Relaxed structures: Pnma CoB(210) on I41/amd Sn(100)

3 cells of CoB(210) on 5 of Sn(100), with [1-2-1] along [012]; the film is strained by +4.0% and −3.3% in the plane and −0.4% along its normal. The learned potential PET-MAD placed the film on the substrate, for up to three pairs of terminations. DFT then relaxed up to 6 Å on each side of the interface, with the rest of the substrate held and the rest of the film rigid, and the same atoms of each slab alone.

The strained slab of Pnma CoB(210) alone (72 B and 72 Co atoms), relaxed in r2SCAN+rVV10:
144
Lattice="-6.3705 5.8365 0 -9.5558 -5.8365 0 0 0 24" pbc="T T F"
B -9.829 -5.566 6.847
B -8.768 -1.675 6.847
B -12.726 -1.595 6.847
B -4.232 0.35 6.847
B -7.706 2.216 6.847
B -11.664 2.296 6.847
Co -7.226 -3.021 7.083
Co -10.708 -1.186 7.08
Co -14.658 -1.075 7.082
Co -2.214 0.76 7.08
Co -6.164 0.87 7.083
Co -9.646 2.705 7.08
B -8.236 -4.891 7.303
B -11.693 -2.966 7.307
B -7.174 -1 7.303
B -3.199 -1.02 7.307
B -10.631 0.925 7.307
B -6.112 2.891 7.303
Co -9.711 -3.488 7.367
Co -5.193 -1.513 7.368
Co -12.625 0.432 7.368
Co -8.649 0.403 7.367
Co -4.131 2.378 7.368
Co -7.587 4.294 7.367
B -10.643 -2.213 8.74
B -6.645 -2.161 8.741
B -2.149 -0.268 8.74
B -14.078 -0.216 8.741
B -9.582 1.678 8.74
B -5.584 1.73 8.741
Co -9.692 -5.596 8.882
Co -8.631 -1.705 8.882
Co -12.599 -1.644 8.886
Co -4.105 0.302 8.886
Co -11.537 2.247 8.886
Co -7.569 2.186 8.882
Co -7.635 -4.064 9.281
Co -6.573 -0.173 9.281
Co -10.532 -0.086 9.282
Co -2.038 1.86 9.282
Co -5.511 3.718 9.281
Co -9.471 3.805 9.282
B -9.593 -3.517 9.432
B -5.077 -1.552 9.434
B -12.509 0.393 9.434
B -8.531 0.374 9.432
B -4.015 2.339 9.434
B -7.47 4.265 9.432
B -8.452 -2.78 10.674
B -11.895 -0.807 10.675
B -7.391 1.111 10.674
B -3.401 1.139 10.675
B -10.833 3.084 10.675
B -6.329 5.002 10.674
Co -6.454 -2.262 10.835
Co -10.429 -2.229 10.832
Co -13.887 -0.317 10.835
Co -1.935 -0.284 10.831
Co -5.393 1.629 10.835
Co -9.367 1.662 10.832
Co -9.424 -4.589 11.226
Co -12.864 -2.665 11.228
Co -8.362 -0.698 11.226
Co -4.369 -0.72 11.228
Co -11.802 1.226 11.228
Co -7.3 3.193 11.226
B -11.403 -4.09 11.385
B -7.4 -4.067 11.383
B -10.341 -0.199 11.385
B -6.339 -0.176 11.383
B -9.279 3.692 11.385
B -5.277 3.715 11.383
B -6.271 -3.348 12.619
B -13.703 -1.403 12.619
B -9.705 -1.382 12.615
B -5.209 0.543 12.619
B -1.211 0.564 12.615
B -8.644 2.51 12.615
Co -8.244 -2.805 12.771
Co -11.685 -0.882 12.774
Co -7.182 1.086 12.771
Co -3.191 1.063 12.774
Co -10.623 3.009 12.774
Co -6.12 4.977 12.771
Co -10.706 -3.225 13.188
Co -6.192 -1.263 13.19
Co -2.212 -1.279 13.188
Co -13.625 0.683 13.19
Co -9.645 0.666 13.188
Co -5.131 2.628 13.19
B -9.233 -4.657 13.318
B -12.675 -2.689 13.32
B -8.171 -0.766 13.318
B -4.181 -0.744 13.32
B -11.613 1.202 13.32
B -7.109 3.125 13.318
B -7.599 -1.95 14.578
B -11.581 -1.946 14.579
B -15.032 -0.005 14.578
B -3.087 -0.001 14.579
B -10.519 1.945 14.579
B -6.537 1.941 14.578
Co -6.1 -3.352 14.688
Co -9.568 -1.464 14.683
Co -13.533 -1.407 14.688
Co -5.039 0.539 14.688
Co -1.074 0.482 14.683
Co -8.507 2.427 14.683
Co -8.593 -3.788 15.093
Co -4.077 -1.814 15.1
Co -11.509 0.131 15.1
Co -7.531 0.103 15.093
Co -3.015 2.077 15.1
Co -6.469 3.994 15.093
B -10.54 -3.235 15.264
B -6.049 -1.347 15.266
B -13.481 0.599 15.266
B -9.479 0.656 15.264
B -4.987 2.544 15.266
B -8.417 4.548 15.264
Co -11.48 -1.96 16.608
Co -7.506 -1.998 16.607
Co -14.939 -0.052 16.607
Co -2.986 -0.015 16.608
Co -10.419 1.931 16.608
Co -6.445 1.893 16.607
B -9.499 -2.492 16.693
B -5.52 -2.502 16.7
B -12.953 -0.556 16.7
B -1.005 -0.546 16.693
B -8.438 1.399 16.693
B -4.459 1.389 16.7
Co -10.496 -4.268 16.908
Co -5.48 -0.479 16.907
Co -9.434 -0.377 16.908
Co -12.913 1.467 16.907
Co -4.419 3.412 16.907
Co -8.372 3.514 16.908
B -8.465 -3.87 17.156
B -3.923 -1.822 17.16
B -7.403 0.021 17.156
B -11.356 0.123 17.16
B -2.862 2.069 17.16
B -6.341 3.912 17.156
